Relaxed point defects in Zn2InLiTe4 (Pmn21)

Each is one defect in a periodic cell, named by the atoms that it adds and removes. Nearby atoms may have rearranged, and its site needn't be the most stable one. Unless it was free, the lattice is the bulk crystal's, which may come from another functional.

Na in place of one Zn atom (In6Li6NaTe24Zn11, charge +1), relaxed in r2SCAN:
48
Lattice="0 7.6821 -7.278 8.8145 0 -7.278 -8.8145 -7.6821 -7.278" pbc="T T T"
Te -0.06 -2.564 -18.895
Te 2.234 1.138 -18.869
Zn -2.294 -1.276 -18.165
Te 0.311 -5.879 -15.468
Te -2.245 -1.162 -15.515
Te 2.113 -1.342 -15.366
Te 4.446 2.502 -15.375
Te 0.199 2.504 -15.271
Zn -2.034 1.341 -14.558
Li -0.124 -2.632 -14.487
In -4.561 -2.367 -14.529
Zn 2.315 1.163 -14.504
In 4.229 5.152 -14.502
Na -5.689 1.439 -14.289
Te -2.203 -6.527 -11.934
Te -2.305 1.243 -11.93
Te 6.501 1.198 -11.911
Te -0.116 5.198 -11.878
Te -0.084 -2.554 -11.785
Te 4.35 -2.552 -11.759
Te 2.262 1.185 -11.846
Te -4.51 -2.42 -11.741
Te 4.288 5.199 -11.684
Li -4.377 -5.094 -11.189
Zn 2.135 -1.299 -10.964
In -0.018 2.538 -10.958
Zn 2.047 6.442 -11.012
Zn -2.244 -1.216 -10.938
Li 4.388 2.585 -10.892
In -0.004 -5.189 -10.783
Li -4.429 2.553 -10.799
Zn -6.705 -1.287 -10.705
Te -3.77 -4.85 -8.577
Te 1.753 6.622 -8.354
Te 6.493 -1.265 -8.273
Te 2.056 -1.176 -8.307
Te -2.111 -1.019 -8.3
Te 0.092 2.642 -8.131
Te 4.485 2.597 -8.15
Zn 2.261 1.284 -7.389
In -4.274 -2.453 -7.275
Li -0.09 -2.548 -7.34
Zn 6.666 1.173 -7.28
Zn -2.113 1.4 -7.274
Li -0.209 5.166 -7.084
Te 2.285 1.183 -4.733
Zn -2.295 -1.281 -3.665
In 0.005 2.378 -3.688
